Relaxed structures: amorphous SiO2/HfO2 with an oxide layer of 50% Be and 50% Yb

Each slab has the added oxide between SiO2 below and HfO2 above. Learned potentials melted, quenched and relaxed it. DFT then relaxed only its middle, for up to 12 steps.

A slab (Be4Hf24O106Si24Yb4), relaxed in r2SCAN:
162
Lattice="10.5 0 0 0 10.5 0 0 0 28" pbc="T T F"
O 5.556 5.339 5.205
O 2.915 6.08 5.232
O 3.831 10.454 5.245
O 4.749 7.971 5.326
O 6.627 9.704 5.348
O 1.243 9.675 5.479
Si 4.431 6.442 5.71
O 9.223 9.119 5.747
O 7.293 3.114 5.757
Si 5.069 9.499 5.784
O 1.045 4.351 5.866
O 0.517 7.113 5.864
Si 2.395 0.167 6.043
O 1.891 1.73 6.097
Si 1.555 5.878 6.121
O 9.864 2.401 6.169
Si 6.113 4.17 6.203
Si 0.204 8.68 6.256
Si 7.862 9.688 6.425
Si 0.844 2.901 6.602
Si 8.362 2.306 6.735
O 4.822 3.277 6.676
O 8.015 0.734 6.914
O 4.457 6.346 7.325
O 5.171 9.845 7.383
O 6.718 4.893 7.542
O 2.683 10.059 7.529
O 7.599 8.615 7.64
O 1.917 5.953 7.703
O 0.293 8.938 7.863
O 8.348 3.036 8.205
O 0.941 3.118 8.216
Si 4.509 2.993 8.255
Si 3.371 5.82 8.387
Si 4.021 10.445 8.365
O 3.85 1.557 8.454
Si 7.117 3.914 8.786
O 3.652 4.265 8.805
O 10.437 0.832 8.923
O 5.894 2.894 9.064
Si 0.052 9.734 9.232
Si 7.73 8.647 9.26
Si 0.702 2.141 9.496
O 7.604 7.135 9.717
O 3.321 6.55 9.831
O 9.155 9.216 9.81
O 3.786 10.005 9.906
O 6.654 9.672 9.973
O 7.431 4.634 10.162
O 1.978 1.557 10.346
O 1.246 9.541 10.321
O 10.178 3.002 10.505
Si 2.462 0.034 10.7
O 7.835 1.442 10.814
Be 0.194 4.666 10.779
O 9.692 5.747 10.78
Si 8.112 5.987 10.778
O 1.687 4.675 10.925
Si 6.914 0.173 11.242
Si 2.765 5.821 11.199
Si 9.139 2.128 11.541
O 5.49 0.71 11.873
O 4.113 5.291 11.984
O 10.067 0.946 12.077
O 2.052 6.977 12.088
O 7.492 6.431 12.182
O 2.89 10.466 12.331
O 7.648 9.803 12.425
O 8.582 3.159 12.64
Si 4.518 0.059 13.027
O 0.723 8.999 13.145
Yb 6.803 7.954 13.312
Si 4.834 5.04 13.397
Si 1.395 7.54 13.433
O 5.011 9.09 13.375
Be 1.68 10.213 13.425
O 5.879 3.842 13.495
Yb 9.434 10.164 13.588
O 5.392 6.458 14.095
O 4.27 1.01 14.292
Hf 7.511 3.079 14.306
O 0.418 6.565 14.264
O 2.637 7.932 14.419
O 1.114 0.601 14.507
O 3.618 4.862 14.509
O 8.98 1.48 14.673
O 8.341 8.425 14.784
O 8.146 4.658 15.221
Be 4.787 1.786 15.44
Hf 3.979 7.03 15.435
Hf 0.266 2.01 15.509
O 1.21 3.742 15.46
Be 0.798 5.951 15.558
O 6.224 2.206 15.792
Hf 2.995 4.186 16.256
O 2.159 6.119 16.394
Hf 8.887 7.843 16.516
O 4.507 8.559 16.56
O 9.22 2.802 16.749
O 3.836 2.346 16.791
O 10.255 6.043 16.83
O 10.485 8.978 16.774
O 4.638 5.517 16.884
Hf 8.678 4.721 17.064
O 7.56 6.414 17.41
O 0.839 1.63 17.492
O 7.698 9.01 17.59
Yb 5.972 2.315 17.936
O 7.194 4.016 18.174
O 2.176 4.207 18.206
O 7.777 1.301 18.421
Hf 5.886 5.587 18.396
Hf 1.262 6.01 18.369
Hf 4.088 8.983 18.353
Hf 9.635 2.111 18.493
O 2.376 7.739 18.487
Hf 0.883 9.222 18.474
Yb 2.619 2.109 18.632
O 2.586 10.381 18.561
O 5.387 0.127 18.927
O 10.012 4.003 19.016
O 9.895 0.1 19.128
O 4.852 3.842 19.086
O 5.115 7.406 19.098
O 10.367 7.454 19.074
Hf 7.541 10.016 19.104
O 1.092 2.126 20.664
O 6.342 2.126 20.662
O 1.094 5.626 20.666
O 6.343 5.628 20.664
O 1.097 9.121 20.669
O 6.344 9.124 20.665
O 3.816 2.134 20.858
O 9.065 2.125 20.856
O 3.814 5.637 20.86
O 9.066 5.629 20.86
O 3.816 9.132 20.859
O 9.068 9.126 20.859
Hf 4.931 0.382 21.145
Hf 10.182 0.377 21.147
Hf 4.931 3.885 21.146
Hf 10.181 3.877 21.146
Hf 4.933 7.383 21.148
Hf 10.185 7.378 21.151
Hf 2.345 2.132 22.248
Hf 7.593 2.125 22.246
Hf 7.596 5.627 22.249
Hf 7.597 9.126 22.249
Hf 2.345 5.633 22.252
Hf 2.348 9.13 22.253
O 1.05 0.382 22.621
O 6.298 0.38 22.62
O 1.049 3.883 22.622
O 6.299 3.881 22.62
O 1.054 7.377 22.627
O 6.304 7.378 22.622
O 3.492 0.384 22.67
O 8.741 0.376 22.671
O 3.492 3.884 22.672
O 8.741 3.875 22.67
O 3.497 7.385 22.679
O 8.746 7.378 22.677

A slab (Be4Hf24O106Si24Yb4), relaxed in r2SCAN:
162
Lattice="10.5 0 0 0 10.5 0 0 0 28" pbc="T T F"
O 7.792 6.409 5.096
O 9.318 0.576 5.21
O 6.5 4.325 5.249
O 5.131 6.697 5.204
O 0.735 9.336 5.234
O 4.4 3.028 5.286
O 9.634 3.344 5.38
O 7.236 1.981 5.535
O 1.735 3.892 5.471
O 2.828 7.731 5.493
O 10.344 5.91 5.587
Si 6.416 5.857 5.671
O 9.013 8.357 5.849
Si 8.843 1.992 5.87
Si 5.953 2.95 5.851
Si 9.833 9.723 5.946
Si 0.259 4.372 5.99
Si 9.035 6.769 6.051
Si 2.049 9.017 6.091
Si 3.193 3.701 6.199
O 2.794 10.474 6.198
Si 3.943 6.858 6.306
O 3.531 5.275 6.68
O 3.059 2.506 7.321
O 6.294 5.914 7.3
O 9.304 1.963 7.439
O 5.747 2.725 7.44
O 4.352 7.884 7.543
O 9.842 10.011 7.546
Si 2.815 0.906 7.551
O 0.318 4.396 7.618
O 8.743 6.346 7.624
O 1.593 8.544 7.574
O 1.346 0.961 8.242
Si 10.226 0.905 8.273
O 3.918 0.04 8.436
Si 7.461 5.685 8.402
O 7.516 4.09 8.719
Si 4.269 8.942 8.792
Si 6.458 2.859 8.907
Si 0.67 5.058 9.02
O 1.235 6.539 9.029
Si 1.552 8.129 9.131
O 7.032 1.471 9.41
O 5.64 8.917 9.568
O 3.031 8.396 9.73
O 9.803 0.783 9.805
O 1.588 3.972 9.854
O 7.564 6.317 9.872
O 5.387 3.364 10.111
O 0.5 8.894 10.084
O 10.069 5.059 10.363
Yb 6.809 10.237 10.535
Be 8.603 5.827 10.839
Si 10.016 9.988 10.793
O 8.602 9.373 11.15
Si 0.719 4.114 11.232
Si 5.374 2.9 11.648
O 5.339 1.219 11.665
O 0.007 2.831 11.826
O 0.193 0.2 12.1
O 1.661 4.81 12.336
O 8.575 5.832 12.325
O 4.006 3.32 12.54
O 6.656 3.26 12.555
O 5.843 9.412 12.64
O 4.044 5.964 12.71
Si 0.023 1.595 12.879
Si 5.2 0.313 13.033
Si 3.142 4.703 13.018
O 3.591 0.354 13.402
Yb 5.329 7.381 13.467
O 9.09 1.715 13.743
Si 8.501 5.944 13.884
O 1.456 9.089 13.968
O 1.104 1.738 14.067
O 5.808 1.204 14.264
Hf 7.36 2.704 14.34
O 7.11 6.655 14.433
Si 2.852 9.76 14.369
O 9.752 6.743 14.52
O 3.893 8.526 14.532
O 2.841 4.262 14.593
O 8.234 4.51 14.662
Yb 3.919 2.408 14.909
O 5.794 3.628 15.339
Hf 0.496 8.011 15.259
O 4.811 6.326 15.464
O 2.107 6.721 15.62
Yb 10.206 1.478 15.684
Be 3.641 7.35 15.67
O 9.825 9.784 15.725
O 2.706 0.081 15.787
Hf 6.462 5.377 15.996
O 8.139 2.213 16.315
Hf 2.104 4.808 16.542
O 0.921 3.016 16.774
O 3.624 3.092 16.888
O 3.961 8.187 17.062
O 0.331 5.504 17.249
O 7.989 7.954 17.164
O 0.9 8.515 17.245
O 8.008 5.113 17.411
Hf 9.077 9.566 17.571
Hf 2.795 9.733 17.635
O 9.884 0.962 17.962
Be 9.488 4.973 17.981
O 5.808 6.006 18.044
O 4.656 0.202 18.069
O 7.373 0.14 18.151
O 2.668 5.924 18.215
Hf 7.88 2.133 18.285
Be 5.99 9.915 18.36
O 2.257 0.894 18.556
Hf 4.095 2.138 18.581
Hf 0.797 2.299 18.65
Hf 7.662 6.795 18.661
Hf 0.75 7.033 18.674
Hf 4.261 7.08 18.661
O 6.038 2.798 18.869
O 9.474 3.336 19.016
O 5.958 8.501 19.105
O 2.494 3.328 19.209
O 9.497 6.059 19.159
O 2.538 8.408 19.203
O 9.682 8.573 19.173
O 0.766 2.034 20.774
O 4.263 2.035 20.774
O 7.764 2.036 20.775
O 0.766 7.285 20.766
O 4.266 7.287 20.766
O 7.767 7.286 20.767
O 0.766 4.561 20.964
O 4.263 4.561 20.961
O 7.764 4.562 20.963
O 0.765 9.813 20.963
O 4.271 9.814 20.963
O 7.769 9.815 20.96
Hf 2.518 8.698 21.246
Hf 6.019 8.698 21.247
Hf 9.516 8.697 21.249
Hf 2.514 3.444 21.256
Hf 6.013 3.446 21.253
Hf 9.514 3.446 21.255
Hf 4.265 6.034 22.349
Hf 0.766 0.781 22.357
Hf 4.268 0.781 22.357
Hf 7.767 0.782 22.357
Hf 0.767 6.033 22.351
Hf 7.766 6.034 22.351
O 2.513 2.074 22.732
O 6.011 2.078 22.73
O 9.518 2.076 22.73
O 2.514 7.326 22.719
O 6.016 7.329 22.721
O 9.518 7.327 22.723
O 2.516 4.884 22.781
O 6.013 4.888 22.775
O 9.514 4.886 22.778
O 2.518 10.132 22.776
O 6.021 10.135 22.779
O 9.514 10.133 22.781

A slab (Be4Hf24O106Si24Yb4), relaxed in r2SCAN:
162
Lattice="10.5 0 0 0 10.5 0 0 0 28" pbc="T T F"
O 3.676 7.601 5.119
O 5.307 5.463 5.334
O 3.082 10.198 5.252
O 2.122 2.226 5.415
O 2.661 4.949 5.409
O 0.123 4.007 5.61
O 5.762 9.239 5.625
Si 3.829 6.07 5.715
O 0.396 0.261 5.843
Si 4.127 9.036 5.797
O 7.866 4.524 5.867
O 7.292 7.121 5.859
O 8.358 9.813 5.922
Si 1.979 0.696 5.991
O 8.884 2.026 5.968
Si 1.704 3.715 5.972
Si 6.698 5.622 6.214
Si 9.169 3.607 6.292
Si 7.172 8.71 6.291
Si 9.377 0.523 6.42
O 3.804 6.419 7.298
O 4.008 9.13 7.414
O 2.336 0.606 7.586
O 1.901 3.538 7.574
O 6.119 5.39 7.766
O 9.402 3.874 7.878
O 7.287 8.563 7.925
O 9.405 0.626 8.047
O 8.967 6.445 8.161
Si 3.455 10.267 8.41
Si 4.685 5.792 8.489
Si 9.754 5.168 8.783
O 0.86 5.498 8.835
Si 8.414 7.812 8.836
O 4.608 0.813 8.932
Si 2.112 4.269 8.958
O 9.622 8.804 9.044
O 3.579 4.909 9.233
Si 9.727 10.362 9.444
O 5.115 6.892 9.641
O 2.877 9.354 9.602
O 2.413 2.889 9.834
Si 3.749 1.902 10.082
O 7.635 7.532 10.232
O 0.626 10.362 10.274
O 8.602 0.44 10.44
O 9.355 4.939 10.36
O 4.985 2.807 10.601
O 1.02 7.625 10.579
Si 1.637 9.106 10.618
Si 6.14 7.346 10.81
O 3.281 0.969 11.268
O 9.777 2.611 11.548
O 7.299 2.427 11.576
Si 8.602 1.464 11.686
Si 9.544 4.205 11.777
O 5.701 8.636 11.763
O 6.239 6.194 11.944
Si 5.77 2.623 11.998
O 2.313 8.989 12.142
Yb 1.806 6.827 12.322
O 0.538 4.61 12.567
Yb 4.023 10.12 12.566
O 3.703 6.063 12.787
O 5.436 3.934 12.863
O 8.488 4.589 12.931
O 5.436 1.423 13.049
Si 5.19 5.526 12.973
O 8.671 0.678 13.058
Be 6.274 8.62 13.211
Si 0.635 3.784 14.001
O 1.838 2.733 14.114
O 0.888 7.293 14.121
Be 8.389 3.743 14.178
O 5.444 9.581 14.157
O 7.387 8.252 14.305
O 9.778 3.009 14.484
O 5.76 5.683 14.521
O 3.399 0.603 14.583
Be 6.817 9.571 14.877
O 0.787 0.411 14.988
Yb 9.262 0.833 15.018
Si 2.045 1.361 15.013
Hf 5.33 1.177 15.101
Be 5.762 4.165 15.078
O 7.263 3.567 15.217
O 0.767 4.888 15.23
O 4.541 3.149 15.296
O 7.187 0.405 15.445
Si 0.726 6.518 15.47
Yb 7.21 6.748 15.705
O 9.857 6.995 16.295
O 2.2 1.941 16.603
O 1.876 7.022 16.606
O 5.452 7.409 16.77
O 5.009 10.252 16.771
O 9.192 2.049 16.943
O 9.423 9.865 16.879
O 5.769 4.685 17.015
O 5.793 2.095 17.062
O 9.197 4.536 17.098
O 2.144 9.635 17.122
O 2.225 4.375 17.246
Hf 3.946 8.648 17.245
Hf 0.399 3.338 17.318
Hf 4.011 3.34 17.264
Hf 0.394 8.642 17.331
Hf 7.49 3.299 17.36
O 7.568 6.889 17.947
Hf 5.764 0.628 18.503
Hf 9.093 0.594 18.479
Hf 2.205 0.686 18.495
Hf 2.171 5.925 18.524
Hf 9.194 5.948 18.521
Hf 5.668 6.082 18.454
O 3.85 1.848 18.635
O 0.539 1.851 18.632
O 3.792 7.141 18.627
O 0.392 7.139 18.732
O 7.489 1.873 18.789
O 4.037 4.659 18.943
O 7.391 9.898 18.938
O 0.42 4.574 18.959
O 7.432 4.614 19.002
O 0.394 9.839 18.994
O 3.994 9.783 18.982
O 2.183 0.508 20.607
O 5.683 0.511 20.601
O 9.174 0.51 20.603
O 2.185 5.76 20.611
O 5.688 5.763 20.613
O 9.177 5.761 20.615
O 2.188 3.231 20.8
O 5.685 3.234 20.805
O 9.183 3.235 20.803
O 2.187 8.481 20.802
O 5.689 8.481 20.806
O 9.185 8.481 20.803
Hf 0.436 4.348 21.092
Hf 3.937 4.348 21.093
Hf 7.434 4.351 21.096
Hf 0.435 9.596 21.088
Hf 3.938 9.595 21.087
Hf 7.436 9.597 21.087
Hf 2.186 1.759 22.19
Hf 5.684 1.757 22.19
Hf 9.182 1.76 22.189
Hf 2.187 7.011 22.194
Hf 5.688 7.01 22.199
Hf 9.185 7.011 22.199
O 0.428 0.464 22.559
O 3.938 0.461 22.56
O 7.431 0.464 22.561
O 0.437 2.904 22.612
O 3.933 2.903 22.619
O 7.434 2.906 22.619
O 0.437 5.714 22.566
O 3.936 5.713 22.569
O 7.433 5.714 22.577
O 0.436 8.157 22.617
O 3.937 8.156 22.617
O 7.439 8.159 22.621

A slab (Be4Hf24O106Si24Yb4), relaxed in r2SCAN:
162
Lattice="10.5 0 0 0 10.5 0 0 0 28" pbc="T T F"
O 2.317 4.683 5.031
O 4.77 3.497 5.224
O 10.159 4.002 5.193
O 4.715 6.122 5.302
O 7.372 3.883 5.583
Si 3.841 4.795 5.623
O 1.594 2.268 5.805
Si 1.159 3.825 5.82
O 6.919 7.622 5.835
O 6.469 1.469 6.057
Si 6.066 3.047 6.108
Si 8.874 3.632 6.145
O 2.811 0.039 6.177
O 8.157 9.908 6.178
Si 5.41 7.195 6.312
O 8.982 2.022 6.438
O 4.389 8.449 6.38
O 9.612 7.793 6.592
Si 7.846 0.887 6.734
Si 8.081 8.376 6.719
Si 2.26 1.358 6.954
Si 3.17 9.232 7.07
O 3.602 4.779 7.223
O 1.856 8.238 7.237
O 1.033 4.197 7.406
O 8.996 4.578 7.468
O 5.712 3.369 7.679
Si 0.318 7.854 7.713
O 3.384 2.216 7.766
O 5.585 6.609 7.827
O 1.217 0.791 8.056
Si 4.162 3.597 8.165
O 7.768 0.681 8.32
Si 10.361 4.846 8.32
O 7.567 8.204 8.278
O 3.718 9.927 8.447
O 0.245 6.421 8.486
O 10.392 9.069 8.689
Si 6.532 7.145 9.048
Si 0.554 10.448 9.244
O 4.254 3.863 9.742
Si 8.303 0.974 9.813
O 10.306 4.27 9.802
O 7.386 5.997 9.859
O 9.89 0.714 9.981
Si 3.264 9.904 10.005
O 8.352 2.568 10.208
O 5.539 7.519 10.294
O 1.753 10.376 10.307
O 3.198 8.388 10.495
O 7.477 0.089 10.821
O 4.307 0.337 10.785
Si 9.403 3.568 10.926
Si 4.504 3.709 11.323
Si 7.178 5.62 11.44
Si 4.299 7.62 11.376
O 8.365 4.518 11.739
O 5.756 4.725 11.75
O 2.993 3.577 11.897
O 3.406 6.346 11.912
O 5.211 2.373 12.016
O 0.117 3.118 12.005
Be 7.33 0.517 12.229
Si 4.684 0.809 12.277
O 7.312 6.682 12.607
Si 1.61 3.616 12.746
O 4.762 8.348 12.697
O 6.002 0.073 12.899
O 8.06 1.613 12.946
O 1.442 5.161 13.176
O 3.542 0.579 13.334
Si 2.444 6.471 13.266
O 1.474 7.803 13.257
Be 5.656 9.186 13.507
Yb 6.918 3.286 13.575
O 0.491 10.415 13.674
Yb 9.931 1.855 13.815
O 1.605 2.515 13.917
Si 0.491 8.816 14.106
O 8.763 3.717 14.352
O 9.535 8.238 14.395
O 3.364 6.386 14.575
Yb 7.738 7.167 14.61
Yb 2.302 0.595 14.896
O 6.239 8.764 14.874
O 5.905 2.333 15.098
O 6.069 5.764 15.236
Be 4.668 6.51 15.282
Be 9.755 4.012 15.419
O 1.325 9.112 15.521
O 10.304 5.355 15.83
O 10.346 2.53 15.886
O 4.074 10.49 16.428
Hf 5.591 9.277 16.714
O 4.804 7.272 16.802
Hf 6.029 2.372 16.971
O 7.491 7.343 16.959
O 2.19 3.893 17.143
O 7.449 3.89 17.091
O 4.893 4.063 17.108
O 6.855 0.371 17.166
O 1.649 0.561 17.237
O 2.219 7.321 17.2
Hf 1.026 5.635 17.276
Hf 6.19 5.641 17.289
Hf 0.903 8.914 17.452
Hf 0.778 2.429 17.621
O 9.533 9.512 17.953
O 10.379 7.172 18.067
O 10.394 4.259 18.316
O 4.526 1.977 18.381
Hf 3.342 0.378 18.498
O 9.61 1.866 18.559
Hf 3.564 3.925 18.637
Hf 3.608 7.342 18.642
Hf 8.537 7.59 18.606
O 4.586 9.187 18.588
Hf 8.227 0.375 18.661
Hf 8.566 3.733 18.738
O 4.815 5.737 18.885
O 7.637 5.675 19.029
O 7.211 2.182 19.14
O 2.256 5.618 19.142
O 2.057 9.171 19.093
O 2.163 2.199 19.183
O 7.334 9.114 19.21
O 3.32 0.401 20.774
O 8.572 0.394 20.782
O 3.318 3.902 20.778
O 8.569 3.899 20.781
O 3.314 7.409 20.776
O 8.566 7.398 20.78
O 0.795 0.401 20.969
O 6.046 0.4 20.974
O 0.793 3.902 20.97
O 6.045 3.901 20.975
O 0.79 7.403 20.969
O 6.041 7.401 20.972
Hf 7.161 2.15 21.267
Hf 1.911 2.152 21.259
Hf 1.907 5.654 21.26
Hf 7.158 5.652 21.266
Hf 1.91 9.152 21.258
Hf 7.159 9.15 21.265
Hf 4.573 0.399 22.359
Hf 9.828 0.398 22.361
Hf 4.574 3.9 22.362
Hf 9.825 3.899 22.363
Hf 4.571 7.402 22.36
Hf 9.823 7.4 22.362
O 3.282 2.153 22.731
O 8.534 2.152 22.737
O 3.278 5.656 22.731
O 8.532 5.652 22.736
O 8.532 9.149 22.738
O 3.281 9.157 22.731
O 0.474 2.149 22.782
O 5.722 2.15 22.788
O 0.472 5.651 22.785
O 5.719 5.651 22.788
O 5.721 9.148 22.787
O 0.474 9.151 22.785

A slab (Be4Hf24O106Si24Yb4), relaxed in r2SCAN:
162
Lattice="10.5 0 0 0 10.5 0 0 0 29" pbc="T T F"
O 1.498 8.148 5.477
O 4.139 8.991 5.606
O 9.318 9.075 5.579
O 6.758 9.815 5.846
O 3.448 6.298 5.896
Si 2.994 7.885 6.08
Si 0.307 8.926 6.268
O 0.81 10.486 6.371
Si 5.265 9.789 6.532
Si 8.231 9.89 6.505
O 5.073 0.924 6.707
O 8.931 0.849 6.896
O 4.364 3.748 6.937
O 0.397 2.699 7.149
Si 3.603 5.219 7.157
Si 0.012 1.104 7.259
Si 4.455 2.186 7.544
O 2.082 4.79 7.588
O 2.952 1.601 7.742
O 2.825 8.132 7.687
O 10.45 8.149 7.686
O 5.263 8.869 7.91
O 8.076 9.159 7.938
Si 1.056 3.74 8.258
O 4.382 6.175 8.265
O 8.307 6.559 8.357
Si 4.171 7.804 8.546
Si 9.045 8.014 8.516
O 0.596 0.721 8.757
O 5.297 2.321 8.943
Si 2.056 1.378 9.075
O 6.665 4.502 9.058
O 10.365 4.466 9.064
O 1.813 2.933 9.488
Si 7.58 5.739 9.574
Si 6.12 3.24 9.942
O 2.738 0.316 10.037
O 4.381 8.137 10.103
O 9.188 8.433 10.097
O 6.556 6.708 10.323
O 7.266 2.321 10.57
Si 9.998 4.329 10.663
O 8.628 5.209 10.71
O 9.77 2.76 10.978
Si 5.738 7.904 10.981
O 5.154 3.664 11.182
O 6.851 9.079 11.226
Si 8.494 9.264 11.319
O 8.733 0.365 11.408
Si 8.491 1.961 11.557
Si 2.611 10.394 11.596
O 0.518 4.836 11.851
O 1.958 8.988 11.97
O 4.1 0.033 12.12
O 1.675 1.063 12.281
O 5.113 7.414 12.379
Si 4.764 3.267 12.693
O 9.118 8.657 12.7
O 3.178 3.101 12.839
Be 5.197 0.331 13.001
O 8.199 2.521 13.059
O 5.524 1.875 13.293
Be 2.041 8.398 13.319
Si 2.083 2.076 13.438
Si 0.663 4.65 13.472
O 5.356 4.353 13.719
Si 4.892 8.075 13.823
O 5.654 9.547 13.825
O 0.755 2.993 13.861
Si 9.999 8.969 14.053
O 9.804 5.188 14.166
O 1.902 5.34 14.211
O 3.311 8.133 14.231
O 10.435 10.496 14.212
O 0.832 8.012 14.252
Be 5.978 5.621 14.404
Hf 6.941 2.853 14.63
O 2.618 1.383 14.815
O 7.299 4.972 14.81
O 5.627 7.062 14.852
O 7.801 1.121 15.233
Yb 9.896 1.637 15.314
O 8.969 8.644 15.275
Si 8.795 5.085 15.426
Yb 7.106 9.684 15.392
Yb 2.147 6.8 15.62
O 8.822 3.493 15.922
O 5.399 2.599 15.998
Hf 3.997 1.181 16.222
O 5.27 10.179 16.358
O 8.995 6.109 16.591
Yb 9.249 8.101 17.346
O 10.023 1.624 17.443
O 0.841 7.064 17.4
O 7.154 8.799 17.389
O 3.535 7.621 17.484
O 4.042 4.868 17.662
O 3.592 2.272 17.783
O 0.266 9.603 17.843
O 7.147 2.042 17.893
O 7.13 4.58 17.929
Hf 5.23 8.82 17.948
O 3.345 10.205 17.855
Hf 8.846 3.261 18.148
Hf 5.41 3.377 18.11
O 0.275 4.16 18.162
Hf 1.935 8.634 18.347
Be 1.43 3.448 18.941
O 5.575 7.107 19.066
Hf 10.453 0.632 19.216
Hf 3.778 5.966 19.216
O 9.007 7.01 19.184
Hf 0.262 5.89 19.259
Hf 7.177 0.793 19.432
Hf 3.404 1.03 19.417
O 1.596 1.983 19.377
Hf 7.266 5.945 19.369
O 5.29 1.927 19.593
O 5.487 9.874 19.629
O 8.909 1.965 19.706
O 1.967 7.13 19.657
O 8.774 9.958 19.72
O 2.046 4.606 19.778
O 8.893 4.615 19.818
O 5.389 4.658 19.835
O 1.868 9.981 19.873
O 0.156 0.563 21.444
O 3.641 0.556 21.438
O 7.161 0.558 21.443
O 0.158 5.812 21.439
O 3.658 5.808 21.442
O 7.139 5.811 21.443
O 0.152 3.289 21.641
O 3.65 3.279 21.625
O 7.146 3.285 21.631
O 0.156 8.535 21.631
O 3.654 8.531 21.633
O 7.158 8.535 21.641
Hf 1.904 4.402 21.922
Hf 5.396 4.405 21.926
Hf 8.899 4.4 21.924
Hf 5.404 9.646 21.922
Hf 1.905 9.653 21.924
Hf 8.908 9.654 21.93
Hf 0.152 1.817 23.027
Hf 3.648 1.816 23.019
Hf 7.149 1.819 23.022
Hf 0.156 7.069 23.021
Hf 3.653 7.065 23.026
Hf 7.153 7.064 23.027
O 1.9 0.525 23.399
O 5.399 0.524 23.386
O 8.906 0.526 23.401
O 8.895 2.966 23.449
O 1.906 5.775 23.393
O 5.399 5.773 23.404
O 8.901 5.775 23.39
O 1.906 2.967 23.45
O 5.396 2.965 23.45
O 1.903 8.217 23.451
O 5.403 8.215 23.453
O 8.908 8.215 23.453

A slab (Be4Hf24O106Si24Yb4), relaxed in r2SCAN:
162
Lattice="10.5 0 0 0 10.5 0 0 0 29" pbc="T T F"
O 9.98 6.447 5.473
O 8.835 9.25 5.494
O 1.002 4.284 5.819
O 8.344 1.584 5.901
Si 9.176 7.733 6.112
O 3.7 4.014 6.237
O 8.813 4.104 6.215
O 4.013 0.08 6.275
O 2.123 1.965 6.34
Si 10.143 5.045 6.314
O 7.734 7.048 6.304
O 5.351 8.254 6.268
Si 8.335 0.041 6.423
O 6.27 3.27 6.485
Si 2.203 3.553 6.645
Si 7.845 2.907 6.736
O 1.362 9.98 6.699
O 6.756 10.362 6.762
Si 2.582 0.539 6.927
O 5.545 5.747 6.855
Si 5.262 9.753 6.891
Si 6.294 7.138 6.985
Si 5.084 4.227 7.053
O 10.095 8.07 7.408
O 9.394 0.018 7.678
Si 0.196 9.522 7.764
O 10.331 5.324 7.916
O 1.98 3.914 8.233
O 7.871 2.614 8.351
O 2.798 0.661 8.527
O 6.611 7.559 8.532
O 4.989 9.603 8.478
O 4.756 4.007 8.623
Si 0.583 4.335 8.963
O 10.26 2.956 9.135
O 0.914 9.46 9.213
Si 5.921 8.702 9.485
Si 8.768 2.634 9.705
Si 2.04 0.013 9.847
O 6.994 9.694 10.148
Si 4.849 3.896 10.186
O 0.851 5.118 10.292
O 8.713 1.178 10.422
O 5.031 8.016 10.647
O 5.863 2.787 10.725
O 8.391 3.886 10.7
O 5.118 5.415 10.656
O 1.756 1.388 10.771
O 3.404 3.455 10.811
O 2.747 9.652 11.049
O 2.805 6.675 11.198
Si 7.968 10.444 11.206
Si 4.402 6.697 11.322
Si 1.278 6.176 11.427
O 8.196 6.571 11.408
O 0.256 7.375 11.511
Be 9.283 7.683 11.454
Si 2.861 2.228 11.641
Si 8.206 5.038 11.844
O 8.927 9.246 11.821
O 3.979 1.085 12.223
O 7.234 0.601 12.495
Yb 5.984 2.254 12.64
Si 3.076 10.135 12.588
O 6.829 4.559 12.677
O 1.262 5.172 12.724
O 10.373 2.487 12.817
O 4.815 6.539 12.906
O 9.313 4.84 13.011
O 2.287 2.703 13.089
Be 1.047 1.639 13.209
Si 0.175 4.005 13.257
O 1.736 0.221 13.428
O 3.771 9.096 13.54
O 4.643 3.948 13.599
Si 5.638 5.269 13.588
Yb 9.033 9.394 14.061
O 0.078 8.065 14.563
O 0.669 4.112 14.811
Hf 2.947 3.836 14.87
O 6.115 5.936 14.936
O 10.071 0.484 15.047
O 2.679 5.804 15.033
Yb 3.866 7.627 15.094
Hf 0.33 6.212 15.177
O 7.761 8.033 15.205
O 7.582 0.006 15.467
Hf 1.372 0.054 15.623
O 8.932 5.701 15.619
Be 7.485 6.471 15.663
O 2.013 1.99 15.796
O 4.391 3.412 16.143
Si 7.011 9.155 16.119
O 5.441 8.665 16.18
O 2.299 8.814 16.232
Yb 8.79 1.418 16.809
O 7.44 3.249 16.802
O 0.667 6.237 17.057
O 7.114 6.301 17.279
Hf 8.646 4.665 17.405
O 0.508 0.551 17.456
O 10.142 3.135 17.462
O 6.745 1.078 17.637
Hf 5.404 2.647 17.637
O 3.87 6.769 17.571
O 7.371 9.024 17.748
O 3.677 1.382 17.77
Hf 1.562 2.473 17.791
Hf 1.632 7.716 17.94
Hf 5.751 7.536 18.012
O 2.6 4.049 18.277
O 10.382 8.533 18.402
O 5.171 9.361 19.027
O 5.485 4.081 19.05
O 2.169 9.406 19.076
Hf 3.673 5.451 19.169
Hf 6.899 10.476 19.209
Hf 3.662 0.182 19.296
O 8.875 0.612 19.343
O 8.207 4.666 19.281
Hf 0.254 10.188 19.304
O 1.754 1.42 19.599
O 2.08 6.639 19.595
O 5.411 1.384 19.694
O 5.33 6.646 19.702
Be 6.896 4.223 19.834
O 0.093 3.191 21.215
O 3.591 3.189 21.219
O 7.096 3.194 21.221
O 0.097 8.44 21.228
O 3.606 8.443 21.226
O 7.102 8.445 21.231
O 0.098 0.666 21.41
O 3.597 0.667 21.416
O 7.098 0.671 21.422
O 0.098 5.919 21.414
O 3.597 5.92 21.413
O 7.097 5.921 21.421
Hf 1.847 1.785 21.7
Hf 5.346 1.785 21.707
Hf 8.849 1.786 21.703
Hf 1.848 7.036 21.709
Hf 5.349 7.037 21.713
Hf 8.849 7.039 21.714
Hf 0.095 4.449 22.798
Hf 3.594 4.45 22.8
Hf 7.096 4.45 22.805
Hf 0.1 9.703 22.806
Hf 3.599 9.701 22.808
Hf 7.099 9.703 22.812
O 1.846 0.353 23.231
O 5.346 0.353 23.236
O 8.852 0.354 23.233
O 1.844 3.16 23.169
O 5.345 3.16 23.174
O 8.846 3.161 23.172
O 1.846 5.599 23.229
O 5.343 5.599 23.236
O 8.848 5.601 23.233
O 1.851 8.411 23.177
O 5.349 8.413 23.182
O 8.849 8.412 23.186
